Relaxed structures: R-3m B6As(10-11) on Immm RbO(001)

2 cells of B6As(10-11) on 2 of RbO(001), with [1-210] along [010]; the film is strained by −2.9% and −4.5% in the plane and +1.6% along its normal. The learned potential PET-MAD placed the film on the substrate, for up to three pairs of terminations. DFT then relaxed up to 6 Å on each side of the interface, with the rest of the substrate held and the rest of the film rigid, and the same atoms of each slab alone.

The interface (16 As, 96 B, 24 O and 24 Rb atoms), relaxed in r2SCAN+rVV10:
160
Lattice="0 5.951 0 -8.2801 0 0 0 0 56" pbc="T T F"
Rb -4.15 5.941 6.758
Rb -0.01 5.941 6.758
O -6.218 0.753 8.335
O -2.078 0.753 8.335
O -6.22 5.193 8.339
O -2.079 5.193 8.339
Rb -6.211 2.973 9.958
Rb -2.071 2.973 9.958
Rb -4.145 0 10.067
Rb -0.005 0 10.067
O -4.144 2.219 11.763
O -0.004 2.219 11.763
O -4.141 3.724 11.76
O -0.001 3.724 11.76
Rb -4.14 0 13.535
Rb 0 0 13.535
Rb -6.21 2.975 13.471
Rb -2.07 2.975 13.471
O -6.21 0.758 15.259
O -2.07 0.758 15.259
O -6.21 5.193 15.259
O -2.07 5.193 15.259
Rb -4.14 0 16.983
Rb 0 0 16.983
Rb -6.21 2.975 17.047
Rb -2.07 2.975 17.047
O -4.14 2.218 18.772
O 0 2.218 18.772
O -4.14 3.733 18.772
O 0 3.733 18.772
Rb -6.21 2.975 20.496
Rb -2.07 2.975 20.496
Rb -4.14 0 20.56
Rb 0 0 20.56
O -6.2 0.742 22.264
O -2.063 0.742 22.266
O -6.2 5.206 22.262
O -2.063 5.206 22.264
Rb -6.134 2.973 23.932
Rb -1.998 2.973 23.951
Rb -8.261 5.948 24.12
Rb -4.116 5.947 24.126
O -8.192 2.243 25.612
O -4.069 2.245 25.63
O -8.191 3.7 25.614
O -4.069 3.698 25.631
Rb -6.143 2.965 27.348
Rb -1.959 2.972 27.377
As -1.64 0.031 30.113
As -4.016 3.007 30.159
B -0.26 3.007 30.842
B -5.383 0.031 30.976
B -3.62 0.031 31.007
B -2.026 3.007 31.067
B -4.651 1.473 31.355
B -1.022 1.577 31.351
B -1.022 4.437 31.351
B -4.651 4.541 31.356
B -7.647 2.049 32.003
B -7.647 3.964 32.003
B -6.296 0.976 32.104
B -6.296 5.038 32.104
B -3.406 0.957 32.476
B -3.407 5.056 32.476
B -2.226 2.104 32.557
B -2.226 3.91 32.557
B -4.933 1.408 33.133
B -0.688 1.628 33.115
B -0.687 4.386 33.114
B -4.933 4.606 33.133
B -8.031 3.007 33.496
B -4.101 0.032 33.722
B -5.805 0.032 33.797
B -1.476 3.007 33.899
As -0.711 0.031 34.246
As -4.901 3.006 34.26
As -2.859 0.032 35.242
As -7.006 3.008 35.198
B -6.146 0.032 35.599
B -2.006 3.007 35.599
B -7.889 0.033 35.867
B -3.749 3.009 35.867
B -6.995 1.393 36.326
B -2.845 1.648 36.324
B -2.855 4.368 36.326
B -6.985 4.623 36.324
B -5.514 0.948 37.113
B -1.371 2.09 37.115
B -1.374 3.923 37.113
B -5.511 5.065 37.115
B -0.149 0.947 37.269
B -4.283 2.087 37.268
B -4.289 3.922 37.269
B -0.143 5.062 37.268
B -6.952 1.39 38.057
B -2.801 1.645 38.057
B -2.812 4.365 38.057
B -6.941 4.621 38.057
B -6.05 0.03 38.517
B -1.91 3.005 38.517
B -7.795 0.029 38.782
B -3.655 3.005 38.782
As -2.797 0.03 39.166
As -6.937 3.005 39.166
As -4.93 0.032 40.138
As -0.79 3.007 40.138
B -8.218 0.032 40.522
B -4.078 3.007 40.522
B -1.682 0.033 40.79
B -5.822 3.009 40.79
B -0.787 1.393 41.249
B -4.917 1.648 41.247
B -4.928 4.368 41.249
B -0.777 4.623 41.247
B -7.586 0.948 42.036
B -3.443 2.09 42.038
B -3.446 3.923 42.036
B -7.583 5.065 42.038
B -2.221 0.947 42.192
B -6.355 2.087 42.191
B -6.361 3.922 42.192
B -2.215 5.062 42.191
B -0.744 1.39 42.981
B -4.873 1.645 42.98
B -4.885 4.365 42.981
B -0.733 4.621 42.98
B -8.123 0.03 43.44
B -3.982 3.005 43.44
B -1.588 0.029 43.705
B -5.728 3.005 43.705
As -4.87 0.03 44.089
As -0.73 3.005 44.089
As -6.998 0.032 45.047
As -2.858 3.008 45.047
B -2.023 0.031 45.458
B -6.163 3.007 45.458
B -3.753 0.032 45.711
B -7.893 3.007 45.711
B -2.858 1.41 46.173
B -6.998 1.63 46.173
B -6.998 4.385 46.173
B -2.858 4.605 46.173
B -1.403 0.928 46.974
B -5.543 2.113 46.973
B -5.543 3.904 46.974
B -1.403 5.088 46.973
B -4.295 1.018 47.06
B -0.154 2.018 47.062
B -0.155 3.994 47.06
B -4.294 4.994 47.062
B -2.828 1.477 47.967
B -6.968 1.563 47.968
B -6.968 4.452 47.967
B -2.828 4.538 47.968
B -2.098 0.033 48.277
B -6.238 3.008 48.277
B -3.852 0.032 48.424
B -7.992 3.008 48.424
As -6.316 0.031 49.234
As -2.175 3.006 49.234

The strained slab of R-3m B6As(10-11) alone (16 As and 96 B atoms), relaxed in r2SCAN+rVV10:
112
Lattice="0 5.951 0 -8.2801 0 0 0 0 33.6" pbc="T T F"
As -1.636 0.03 7.205
As -4.004 3.005 7.22
B -5.362 0.03 8.093
B -3.603 0.03 8.117
B -0.301 3.005 8.056
B -2.05 3.005 8.174
B -4.637 1.48 8.453
B -1.032 1.554 8.465
B -4.637 4.53 8.453
B -1.032 4.457 8.464
B -7.637 2.035 9.131
B -7.637 3.976 9.131
B -6.284 0.976 9.215
B -6.284 5.035 9.215
B -3.403 0.955 9.585
B -3.403 5.055 9.585
B -2.224 2.103 9.675
B -2.224 3.907 9.675
B -4.926 1.406 10.242
B -0.684 1.626 10.232
B -0.684 4.384 10.232
B -4.926 4.604 10.243
B -8.026 3.005 10.616
B -4.096 0.03 10.833
B -5.798 0.03 10.909
B -1.47 3.006 11.014
As -0.707 0.029 11.362
As -4.891 3.005 11.369
As -6.994 3.006 12.311
As -2.856 0.03 12.353
B -6.138 0.03 12.711
B -1.998 3.006 12.711
B -7.882 0.032 12.979
B -3.742 3.007 12.979
B -6.988 1.391 13.438
B -2.837 1.646 13.436
B -2.848 4.367 13.438
B -6.978 4.622 13.436
B -5.506 0.946 14.225
B -1.363 2.088 14.227
B -1.366 3.922 14.225
B -5.504 5.064 14.227
B -0.141 0.945 14.381
B -4.275 2.085 14.38
B -4.281 3.92 14.381
B -0.135 5.061 14.38
B -6.945 1.388 15.17
B -2.793 1.644 15.169
B -2.805 4.364 15.17
B -6.933 4.619 15.169
B -6.043 0.028 15.629
B -1.903 3.004 15.629
B -7.788 0.028 15.894
B -3.648 3.003 15.894
As -2.79 0.028 16.278
As -6.93 3.004 16.278
As -4.923 0.03 17.25
As -0.783 3.006 17.25
B -8.211 0.03 17.634
B -4.071 3.006 17.634
B -1.674 0.032 17.902
B -5.814 3.007 17.902
B -0.78 1.391 18.361
B -4.91 1.646 18.36
B -4.92 4.367 18.361
B -0.77 4.622 18.36
B -7.579 0.946 19.148
B -3.439 3.922 19.148
B -3.436 2.088 19.15
B -7.576 5.064 19.15
B -2.213 0.945 19.304
B -6.348 2.085 19.303
B -6.353 3.92 19.304
B -2.208 5.061 19.303
B -0.737 1.388 20.093
B -4.866 1.644 20.092
B -4.877 4.364 20.093
B -0.726 4.619 20.092
B -8.115 0.028 20.552
B -3.975 3.004 20.552
B -1.58 0.028 20.817
B -5.72 3.003 20.817
As -4.862 0.028 21.201
As -0.722 3.004 21.201
As -6.99 0.031 22.159
As -2.85 3.006 22.159
B -2.015 0.03 22.57
B -6.155 3.005 22.57
B -3.745 0.03 22.823
B -7.885 3.006 22.823
B -2.851 1.408 23.285
B -6.99 1.628 23.285
B -6.991 4.384 23.285
B -2.85 4.604 23.285
B -1.396 0.926 24.086
B -5.536 2.111 24.085
B -5.536 3.902 24.086
B -1.396 5.087 24.085
B -4.288 1.017 24.172
B -0.147 2.016 24.174
B -0.148 3.992 24.172
B -4.287 4.992 24.174
B -2.82 1.475 25.079
B -6.96 1.561 25.08
B -6.96 4.451 25.079
B -2.82 4.537 25.08
B -2.09 0.031 25.389
B -6.23 3.007 25.389
B -3.844 0.03 25.536
B -7.984 3.006 25.536
As -6.308 0.029 26.346
As -2.168 3.005 26.346
